Relaxed crystal structures

Ca2CuO3 (Immm), relaxed in PBE:
{"group": "Immm", "cell": {"a": 3.291, "b": 3.834, "c": 12.157}, "sites": [["Ca", "4i", 0, 0, 0.3509], ["Cu", "2a", 0, 0, 0], ["O", "2d", 0.5, 0, 0.5], ["O", "4i", 0, 0, 0.1605]]}

YCu2O4 (C2/c), relaxed in PBE:
{"group": "I2/a", "cell": {"a": 5.674, "b": 9.64, "c": 5.724, "beta": 91.07}, "sites": [["Y", "4e", 0.25, 0.625, 0], ["Cu", "4a", 0, 0, 0], ["Cu", "4d", 0.25, 0.25, 0.25], ["O", "8f", 0.9578, 0.1779, 0.1536], ["O", "8f", 0.1052, 0.0741, 0.7092]]}

YCuPdO4 (C2/c), relaxed in PBE:
{"group": "I2/a", "cell": {"a": 5.658, "b": 9.838, "c": 5.861, "beta": 89.25}, "sites": [["Y", "4e", 0.25, 0.6247, 0], ["Pd", "4a", 0, 0, 0], ["Cu", "4d", 0.25, 0.25, 0.25], ["O", "8f", 0.9568, 0.1806, 0.1589], ["O", "8f", 0.1009, 0.077, 0.6943]]}

CaCu3O4 (Pm-3n), relaxed in PBE:
{"group": "Pm-3n", "cell": {"a": 5.605}, "sites": [["Ca", "2a", 0, 0, 0], ["Cu", "6c", 0.25, 0, 0.5], ["O", "8e", 0.25, 0.25, 0.25]]}

NaCu3O4 (Pm-3n), relaxed in PBE:
{"group": "Pm-3n", "cell": {"a": 5.482}, "sites": [["Na", "2a", 0, 0, 0], ["Cu", "6c", 0.25, 0, 0.5], ["O", "8e", 0.25, 0.25, 0.25]]}

NaCuO2 (P4/mmm), relaxed in PBE:
{"group": "P4/mmm", "cell": {"a": 3.743, "c": 3.399}, "sites": [["Na", "1d", 0.5, 0.5, 0.5], ["Cu", "1a", 0, 0, 0], ["O", "2f", 0, 0.5, 0]]}

AgCuO2 (C2/m), relaxed in PBE:
{"group": "C2/m", "cell": {"a": 6.268, "b": 2.821, "c": 6.097, "beta": 88.89}, "sites": [["Cu", "2a", 0, 0, 0], ["Ag", "2d", 0, 0.5, 0.5], ["O", "4i", 0.4037, 0, 0.1764]]}

YCu3O4 (Pm-3n), relaxed in PBE:
{"group": "Pm-3n", "cell": {"a": 5.648}, "sites": [["Y", "2a", 0, 0, 0], ["Cu", "6c", 0.25, 0, 0.5], ["O", "8e", 0.25, 0.25, 0.25]]}
